Relaxed surfaces of PtAs3Sr2InGa (P3m1)

Miller indices refer to the conventional cell with roughly a = 4.2 Å, c = 13.3 Å. A slab's termination, or an adsorbate's site, needn't be the most stable one. Unless it was free, the lattice is the bulk crystal's, which may come from another functional.

A (0001) slab (6 As, 2 Ga, 2 In, 2 Pt and 4 Sr atoms), relaxed in r2SCAN with the first 4 atoms held:
16
Lattice="4.2145 0 0 0 7.2997 0 0 0 26.1194" pbc="T T F"
As 2.107 1.217 12.964
Pt 0 2.433 12.967
As 0 4.866 12.964
Pt 2.107 6.083 12.967
Ga 0 5.054 7.238
Ga 2.107 1.154 8.28
As 0 2.478 8.486
As 2.107 6.095 8.603
Sr 2.107 3.685 10.742
Sr 0 7.266 10.793
Sr 0 0.048 15.195
Sr 2.107 3.604 15.185
As 0 2.356 17.267
As 2.107 6.265 17.425
In 0 4.815 17.863
In 2.107 1.434 19.016

A (10-10) slab (9 As, 3 Ga, 3 In, 3 Pt and 6 Sr atoms), relaxed in r2SCAN with the first 8 atoms held:
24
Lattice="4.2145 0 0 0 13.3532 0 0 0 27.5662" pbc="T T F"
As 2.107 0.019 12.566
In 2.107 5.474 12.566
Ga 2.107 8.108 12.566
Sr 0 2.269 13.783
Sr 0 11.139 13.783
Pt 2.107 0.022 15
As 2.107 4.307 15
As 2.107 9.048 15
Pt 2.107 13.108 7.981
As 0 0.17 8.87
Sr 2.107 2.386 10.167
Sr 2.107 11.027 10.222
Pt 0 0.068 11.287
As 0 4.287 11.386
As 0 9.062 11.481
In 0 5.454 16.221
Ga 0 8.139 16.157
As 0 0.06 16.287
Sr 2.107 2.24 17.298
Sr 2.107 11.213 17.256
As 0 9.307 18.569
As 0 4.029 18.793
Ga 2.107 8.081 18.879
In 2.107 5.522 19.131
